Relaxed structures from a DFT study of C2H4 adsorbed on Al/Ni-terminated NiAl(110) precovered with 6.4 Al(CH3) per nm²

They can include metastable forms and reference structures, such as a clean host or a free molecule. Learned potentials proposed many of the starting structures, and made any amorphous part.

A slab (Al38C8H22Ni32), relaxed in rev-vdW-DF2 with the first 32 atoms held:
100
Lattice="9.9787 0 0 -3.3262 9.408 0 0 0 27.5" pbc="T T F"
Ni 0 0 6
Al 2.495 0 6
Ni 4.989 0 6
Al 7.484 0 6
Al -0.832 2.352 6
Ni 1.663 2.352 6
Al 4.158 2.352 6
Ni 6.652 2.352 6
Ni -1.663 4.704 6
Al 0.832 4.704 6
Ni 3.326 4.704 6
Al 5.821 4.704 6
Al -2.495 7.056 6
Ni 0 7.056 6
Al 2.495 7.056 6
Ni 4.989 7.056 6
Al 0.832 1.176 8.037
Ni 3.326 1.176 8.037
Al 5.821 1.176 8.037
Ni 8.316 1.176 8.037
Ni 0 3.528 8.037
Al 2.495 3.528 8.037
Ni 4.989 3.528 8.037
Al 7.484 3.528 8.037
Al -0.832 5.88 8.037
Ni 1.663 5.88 8.037
Al 4.158 5.88 8.037
Ni 6.653 5.88 8.037
Ni -1.663 8.232 8.037
Al 0.832 8.232 8.037
Ni 3.326 8.232 8.037
Al 5.821 8.232 8.037
Al 9.14 2.357 10.021
Al 5.829 4.699 10.021
Ni 0.009 0.01 10.066
Al 2.49 0.003 10.107
Ni 1.656 2.34 10.066
Al 4.144 2.331 10.064
Ni 6.644 2.339 10.055
Ni -1.654 4.717 10.055
Al 0.846 4.724 10.064
Ni 3.334 4.715 10.066
Ni 4.981 7.045 10.066
Al -2.479 7.076 10.064
Ni 0.006 7.064 10.08
Al 2.5 7.052 10.106
Ni 1.658 9.4 10.08
Al 4.143 9.388 10.064
Ni 8.308 1.22 11.993
Ni -0.044 3.52 11.993
Al 2.495 3.528 12.044
Ni 5.035 3.535 11.993
Ni 6.661 5.835 11.993
Al 5.822 8.232 12.044
Al 5.824 1.179 12.117
Al -0.833 5.876 12.117
Al 0.832 8.232 12.083
Al 0.775 1.216 12.173
Ni 3.312 1.215 12.227
Al 7.485 3.528 12.191
Ni 1.678 5.841 12.227
Al 4.216 5.839 12.173
Ni -1.704 8.232 12.227
Ni 3.368 8.231 12.227
Al 7.668 0.129 13.976
Al 4.22 2.567 13.976
Al 0.772 4.487 13.976
Al 7.302 6.926 13.976
Al 2.426 7.104 14.076
Al -0.761 9.358 14.076
H 8.242 2.991 15.462
H 6.733 4.059 15.467
C 8.031 0.231 15.91
C 4.2 2.941 15.91
C 0.795 4.111 15.91
C 6.943 6.819 15.91
C 7.489 3.524 16.045
H 8.971 0.776 16.095
H 0.595 3.043 16.095
H 4.4 4.009 16.097
H 6.003 6.275 16.097
C 2.329 7.173 16.051
C -0.66 9.287 16.05
H 3.223 2.692 16.345
H 1.773 4.359 16.343
H 6.853 7.824 16.346
H 4.797 8.634 16.343
H 3.612 0.298 16.421
H 7.23 0.763 16.443
H 4.97 2.363 16.441
H 0.026 4.689 16.443
H 7.745 6.286 16.441
H 1.385 6.752 16.423
H 2.411 8.204 16.423
H -0.74 8.255 16.421
H 1.844 0.46 16.503
H 3.152 6.591 16.499
C 7.492 3.522 17.376
H 8.252 2.984 17.947
H 6.734 4.057 17.952

A slab (Al38C8H22Ni32), relaxed in rev-vdW-DF2 with the first 32 atoms held:
100
Lattice="9.9787 0 0 -3.3262 9.408 0 0 0 27.5" pbc="T T F"
Ni 0 0 6
Al 2.495 0 6
Ni 4.989 0 6
Al 7.484 0 6
Al -0.832 2.352 6
Ni 1.663 2.352 6
Al 4.158 2.352 6
Ni 6.652 2.352 6
Ni -1.663 4.704 6
Al 0.832 4.704 6
Ni 3.326 4.704 6
Al 5.821 4.704 6
Al -2.495 7.056 6
Ni 0 7.056 6
Al 2.495 7.056 6
Ni 4.989 7.056 6
Al 0.832 1.176 8.037
Ni 3.326 1.176 8.037
Al 5.821 1.176 8.037
Ni 8.316 1.176 8.037
Ni 0 3.528 8.037
Al 2.495 3.528 8.037
Ni 4.989 3.528 8.037
Al 7.484 3.528 8.037
Al -0.832 5.88 8.037
Ni 1.663 5.88 8.037
Al 4.158 5.88 8.037
Ni 6.653 5.88 8.037
Ni -1.663 8.232 8.037
Al 0.832 8.232 8.037
Ni 3.326 8.232 8.037
Al 5.821 8.232 8.037
Al 0.833 4.708 10.017
Ni 3.327 4.707 10.043
Al 5.819 4.703 10.017
Ni 8.314 4.704 10.039
Al 2.494 0.002 10.107
Ni 4.989 0.003 10.086
Al 7.483 0 10.111
Ni 1.654 2.34 10.069
Al 4.134 2.332 10.065
Ni 6.642 2.335 10.078
Al 9.122 2.331 10.061
Al -2.471 7.077 10.061
Ni 0.009 7.074 10.073
Al 2.518 7.079 10.066
Ni 4.997 7.07 10.075
Ni 6.651 9.407 10.074
Ni -0.015 3.545 11.969
Ni 4.977 3.543 11.981
Ni 1.677 5.868 11.982
Ni 6.661 5.864 11.973
Al 0.84 1.167 12.089
Al 5.835 1.165 12.114
Al 2.435 3.578 12.13
Al 7.427 3.579 12.134
Al -0.774 5.831 12.126
Al 4.212 5.833 12.142
Al 0.813 8.248 12.105
Al 5.813 8.242 12.097
Ni 3.339 1.264 12.248
Ni 8.33 1.267 12.247
Ni -1.677 8.142 12.243
Ni 3.311 8.152 12.254
Al -0.667 2.56 13.985
Al 4.3 2.558 13.991
Al 7.343 6.84 13.984
Al 2.326 6.872 13.993
Al 2.457 0.02 14.066
Al 4.194 9.394 14.073
C -0.409 2.947 15.895
C 4.465 2.95 15.912
C 7.179 6.422 15.9
C 2.045 6.544 15.915
C 2.35 0.046 16.045
H 0.165 3.881 16.003
H 6.81 5.391 16.022
H 5.229 3.724 16.08
H 1.161 5.904 16.06
C 4.31 9.377 16.051
H 3.507 3.327 16.308
H 8.643 0.259 16.387
H 0.15 2.147 16.405
H 8.609 3.073 16.417
H 2.912 6.024 16.356
H -1.828 6.497 16.413
H 6.475 7.097 16.412
H -1.958 9.099 16.394
H 6.929 0.694 16.489
H 2.512 1.054 16.452
H 4.746 2.063 16.501
H 1.89 7.475 16.48
H 4.082 8.387 16.472
H -0.215 8.788 16.484
C 6.977 4.054 18.821
H 6.034 4.601 18.762
H 7.89 4.651 18.769
C 7.012 2.729 18.945
H 6.098 2.134 18.997
H 7.955 2.182 19.002

A slab (Al38C8H22Ni32), relaxed in rev-vdW-DF2 with the first 32 atoms held:
100
Lattice="9.9787 0 0 -3.3262 9.408 0 0 0 27.5" pbc="T T F"
Ni 0 0 6
Al 2.495 0 6
Ni 4.989 0 6
Al 7.484 0 6
Al -0.832 2.352 6
Ni 1.663 2.352 6
Al 4.158 2.352 6
Ni 6.652 2.352 6
Ni -1.663 4.704 6
Al 0.832 4.704 6
Ni 3.326 4.704 6
Al 5.821 4.704 6
Al -2.495 7.056 6
Ni 0 7.056 6
Al 2.495 7.056 6
Ni 4.989 7.056 6
Al 0.832 1.176 8.037
Ni 3.326 1.176 8.037
Al 5.821 1.176 8.037
Ni 8.316 1.176 8.037
Ni 0 3.528 8.037
Al 2.495 3.528 8.037
Ni 4.989 3.528 8.037
Al 7.484 3.528 8.037
Al -0.832 5.88 8.037
Ni 1.663 5.88 8.037
Al 4.158 5.88 8.037
Ni 6.653 5.88 8.037
Ni -1.663 8.232 8.037
Al 0.832 8.232 8.037
Ni 3.326 8.232 8.037
Al 5.821 8.232 8.037
Ni 0.007 0.009 10.038
Al 2.513 0.031 10.035
Al 4.139 2.322 10.035
Ni 6.644 2.344 10.038
Ni 3.336 4.704 10.036
Ni -0.011 7.057 10.036
Ni 1.632 2.36 10.057
Al 9.131 2.356 10.093
Ni -1.653 4.709 10.102
Al 0.828 4.716 10.086
Al 5.844 4.735 10.085
Al 2.497 7.044 10.086
Al 7.46 7.026 10.086
Ni 4.978 7.052 10.102
Ni 1.693 9.401 10.057
Al 4.173 9.405 10.093
Al 2.506 3.518 12.021
Ni 4.968 3.486 11.955
Al 0.818 8.244 12.021
Ni -1.644 8.276 11.955
Al 0.809 1.201 12.091
Al 5.842 1.153 12.092
Al 7.41 3.535 12.078
Al 4.166 5.813 12.138
Al -0.842 5.948 12.138
Al 5.893 8.226 12.077
Ni 3.326 1.178 12.197
Ni 8.315 1.176 12.229
Ni -0.048 3.587 12.192
Ni 1.662 5.881 12.204
Ni 3.371 8.174 12.191
Ni 6.651 5.881 12.367
Al 4.237 2.482 13.957
Al -0.914 9.284 13.957
Al 9.05 2.444 14.064
Al 1.079 4.534 14.054
Al 2.242 7.228 14.054
Al 4.251 9.317 14.064
C 7.204 5.447 14.332
C 6.102 6.322 14.332
H 7.038 4.404 14.611
H -1.79 5.834 14.618
H 5.118 5.936 14.622
H 6.268 7.367 14.607
C 4.643 2.574 15.888
C -1.329 9.208 15.886
C 8.656 2.748 15.99
C 1.53 4.266 15.97
C 1.778 7.507 15.966
C 4.639 9.01 15.991
H 1.26 0.583 16.128
H 5.377 1.792 16.144
H 7.623 2.448 16.222
H 1.501 3.197 16.23
H 5.082 3.545 16.169
H -1.218 3.812 16.247
H 2.543 4.639 16.184
H 0.763 7.137 16.174
H 4.532 7.945 16.244
H -1.768 8.239 16.175
H 1.807 8.578 16.22
H 5.671 9.309 16.228
H 3.754 2.409 16.514
H -0.444 9.381 16.515
H 0.835 4.789 16.643
H 2.467 6.988 16.648
H 7.298 0.168 16.657
H -0.659 2.181 16.659

A slab (Al38C8H22Ni32), relaxed in rev-vdW-DF2 with the first 32 atoms held:
100
Lattice="9.9787 0 0 -3.3262 9.408 0 0 0 27.5" pbc="T T F"
Ni 0 0 6
Al 2.495 0 6
Ni 4.989 0 6
Al 7.484 0 6
Al -0.832 2.352 6
Ni 1.663 2.352 6
Al 4.158 2.352 6
Ni 6.652 2.352 6
Ni -1.663 4.704 6
Al 0.832 4.704 6
Ni 3.326 4.704 6
Al 5.821 4.704 6
Al -2.495 7.056 6
Ni 0 7.056 6
Al 2.495 7.056 6
Ni 4.989 7.056 6
Al 0.832 1.176 8.037
Ni 3.326 1.176 8.037
Al 5.821 1.176 8.037
Ni 8.316 1.176 8.037
Ni 0 3.528 8.037
Al 2.495 3.528 8.037
Ni 4.989 3.528 8.037
Al 7.484 3.528 8.037
Al -0.832 5.88 8.037
Ni 1.663 5.88 8.037
Al 4.158 5.88 8.037
Ni 6.653 5.88 8.037
Ni -1.663 8.232 8.037
Al 0.832 8.232 8.037
Ni 3.326 8.232 8.037
Al 5.821 8.232 8.037
Ni -1.663 4.703 10.039
Al 0.834 4.707 10.017
Ni 3.327 4.705 10.044
Al 5.82 4.702 10.018
Al 2.495 0 10.108
Ni 4.989 0.001 10.085
Ni 1.655 2.338 10.071
Al 4.135 2.331 10.065
Ni 6.643 2.334 10.076
Al 9.123 2.33 10.06
Al -2.47 7.076 10.062
Ni 0.01 7.073 10.074
Al 2.519 7.078 10.066
Ni 4.998 7.069 10.075
Al 4.158 9.407 10.11
Ni 6.652 9.406 10.074
Ni -0.012 3.543 11.97
Ni 4.977 3.542 11.98
Ni 1.679 5.866 11.982
Ni 6.664 5.863 11.975
Al 0.841 1.165 12.09
Al 5.838 1.163 12.109
Al 2.437 3.576 12.133
Al 7.428 3.577 12.132
Al -0.772 5.829 12.126
Al 4.214 5.831 12.14
Al 0.815 8.246 12.107
Al 5.814 8.239 12.098
Ni 3.34 1.261 12.247
Ni 8.33 1.263 12.244
Ni -1.676 8.14 12.245
Ni 3.313 8.149 12.255
Al 4.31 2.548 13.989
Al -0.673 2.558 13.983
Al 7.345 6.835 13.988
Al 2.333 6.866 13.993
Al 2.457 0.02 14.067
Al 4.192 9.394 14.073
C -0.446 2.945 15.897
C 4.519 2.914 15.911
C 7.182 6.421 15.905
C 2.072 6.521 15.915
C 2.351 0.053 16.045
H 0.067 3.912 16.019
H 6.813 5.391 16.03
H 5.324 3.647 16.072
H 1.22 5.838 16.061
C 4.314 9.38 16.051
H 3.589 3.338 16.328
H 8.658 0.23 16.38
H 2.501 1.066 16.447
H 0.159 2.175 16.403
H 8.564 3.005 16.416
H 2.964 6.042 16.352
H -1.825 6.498 16.418
H 6.478 7.099 16.414
H -1.952 9.096 16.398
H 6.96 0.721 16.491
H 4.763 2.01 16.488
H 1.874 7.441 16.484
H 4.058 8.399 16.476
H -0.205 8.808 16.488
H 8.343 4.552 18.744
H 5.883 4.82 18.655
C 7.668 3.737 19.015
C 6.345 3.881 18.967
H 5.668 3.068 19.235
H 8.134 2.8 19.325

A slab (Al38C8H22Ni32), relaxed in rev-vdW-DF2 with the first 32 atoms held:
100
Lattice="9.9787 0 0 -3.3262 9.408 0 0 0 27.5" pbc="T T F"
Ni 0 0 6
Al 2.495 0 6
Ni 4.989 0 6
Al 7.484 0 6
Al -0.832 2.352 6
Ni 1.663 2.352 6
Al 4.158 2.352 6
Ni 6.652 2.352 6
Ni -1.663 4.704 6
Al 0.832 4.704 6
Ni 3.326 4.704 6
Al 5.821 4.704 6
Al -2.495 7.056 6
Ni 0 7.056 6
Al 2.495 7.056 6
Ni 4.989 7.056 6
Al 0.832 1.176 8.037
Ni 3.326 1.176 8.037
Al 5.821 1.176 8.037
Ni 8.316 1.176 8.037
Ni 0 3.528 8.037
Al 2.495 3.528 8.037
Ni 4.989 3.528 8.037
Al 7.484 3.528 8.037
Al -0.832 5.88 8.037
Ni 1.663 5.88 8.037
Al 4.158 5.88 8.037
Ni 6.653 5.88 8.037
Ni -1.663 8.232 8.037
Al 0.832 8.232 8.037
Ni 3.326 8.232 8.037
Al 5.821 8.232 8.037
Ni -1.663 4.703 10.038
Al 0.833 4.706 10.017
Ni 3.327 4.705 10.043
Al 5.821 4.702 10.018
Al 2.495 0 10.108
Ni 4.99 0.001 10.087
Ni 1.654 2.338 10.071
Al 4.134 2.331 10.065
Ni 6.643 2.334 10.076
Al 9.123 2.33 10.061
Al -2.47 7.076 10.062
Ni 0.011 7.073 10.073
Al 2.519 7.078 10.066
Ni 4.998 7.069 10.075
Ni -3.327 9.406 10.075
Al 4.158 9.407 10.11
Ni -0.012 3.543 11.971
Ni 4.978 3.541 11.98
Ni 1.679 5.866 11.982
Ni 6.663 5.863 11.975
Al 0.841 1.166 12.092
Al 5.838 1.163 12.112
Al 2.437 3.576 12.131
Al 7.428 3.578 12.131
Al -0.772 5.829 12.125
Al 4.214 5.831 12.14
Al 0.815 8.246 12.106
Al 5.815 8.239 12.098
Ni 3.341 1.26 12.248
Ni 8.33 1.263 12.246
Ni -1.676 8.141 12.243
Ni 3.313 8.149 12.253
Al -0.678 2.561 13.985
Al 4.305 2.551 13.989
Al 7.348 6.837 13.986
Al 2.332 6.867 13.993
Al 2.46 0.019 14.067
Al 4.197 9.389 14.073
C 4.494 2.935 15.909
C -0.468 2.955 15.9
C 7.197 6.418 15.904
C 2.074 6.522 15.915
C 2.35 0.04 16.045
H -0.01 3.949 16.023
H 6.834 5.387 16.031
H 5.257 3.712 16.068
H 1.21 5.855 16.063
C 4.316 9.357 16.051
H 3.541 3.309 16.322
H 2.959 6.023 16.345
H 8.637 0.276 16.392
H 0.181 2.22 16.402
H 8.541 2.959 16.421
H -1.807 6.5 16.411
H 6.493 7.093 16.418
H -1.974 9.133 16.388
H 6.904 0.635 16.5
H 2.553 1.037 16.46
H 4.786 2.049 16.492
H 1.898 7.445 16.488
H 4.131 8.352 16.458
H -0.246 8.747 16.483
H 5.856 5.028 18.636
H 8.268 4.47 18.706
C 7.504 3.747 18.997
C 6.207 4.046 18.959
H 5.441 3.324 19.247
H 7.859 2.765 19.319
